Relaxed crystal structures

Pt4Cu7 (P-1), relaxed in r2SCAN:
{"group": "P-1", "cell": {"a": 4.516, "b": 4.61, "c": 7.031, "alpha": 83.97, "beta": 90.13, "gamma": 80.5}, "sites": [["Pt", "2i", 0.096, 0.4548, 0.1807], ["Pt", "2i", 0.1974, 0.9056, 0.3638], ["Cu", "1a", 0, 0, 0], ["Cu", "2i", 0.2708, 0.3664, 0.5457], ["Cu", "2i", 0.3575, 0.8187, 0.73], ["Cu", "2i", 0.452, 0.2671, 0.9115]]}

Pt2Cu7 (Cmcm), relaxed in r2SCAN:
{"group": "Cmcm", "cell": {"a": 8.271, "b": 4.557, "c": 11.833}, "sites": [["Pt", "8f", 0, 0.2447, 0.1303], ["Cu", "4c", 0, 0.7443, 0.25], ["Cu", "8g", 0.2498, 0.9948, 0.25], ["Cu", "16h", 0.1509, 0.2555, 0.5697]]}

Pt3Cu4 (R-3), relaxed in r2SCAN:
{"group": "R-3", "cell": {"a": 11.109, "c": 5.153}, "sites": [["Pt", "18f", 0.0475, 0.2394, 0.1582], ["Cu", "3a", 0, 0, 0], ["Cu", "3b", 0, 0, 0.5], ["Cu", "18f", 0.0451, 0.23, 0.6572]]}

Pt6Cu5 (P1), relaxed in r2SCAN:
{"group": "P1", "cell": {"a": 4.68, "b": 5.991, "c": 5.998, "alpha": 107.31, "beta": 104.97, "gamma": 97.42}, "sites": [["Pt", "1a", 0, 0, 0], ["Pt", "1a", 0.0842, 0.795, 0.3612], ["Pt", "1a", 0.1758, 0.6101, 0.7336], ["Pt", "1a", 0.363, 0.2573, 0.4632], ["Pt", "1a", 0.5453, 0.8967, 0.1825], ["Pt", "1a", 0.6339, 0.7094, 0.55], ["Cu", "1a", 0.2729, 0.4357, 0.0899], ["Cu", "1a", 0.4567, 0.0853, 0.8263], ["Cu", "1a", 0.7245, 0.5206, 0.9138], ["Cu", "1a", 0.8109, 0.3479, 0.2703], ["Cu", "1a", 0.9046, 0.169, 0.6432]]}

Pt5Cu2 (C2/c), relaxed in r2SCAN:
{"group": "C2/c", "cell": {"a": 12.255, "b": 4.671, "c": 7.039, "beta": 91.98}, "sites": [["Pt", "4e", 0, 0.1657, 0.25], ["Pt", "8f", 0.1373, 0.1693, 0.9645], ["Pt", "8f", 0.2132, 0.3343, 0.3193], ["Cu", "8f", 0.0689, 0.3357, 0.6071]]}
